Relaxed crystal structures

Co3MnO8 (P63mc), relaxed in r2SCAN+U:
{"group": "P6_3mc", "cell": {"a": 5.559, "c": 8.557}, "sites": [["Co", "6c", 0.1673, 0.8327, 0], ["Mn", "2b", "1/3", "2/3", 0.2747], ["O", "2a", 0, 0, 0.1122], ["O", "2b", "1/3", "2/3", 0.8881], ["O", "6c", 0.1651, 0.8349, 0.3943], ["O", "6c", 0.4808, 0.5192, 0.1285]]}
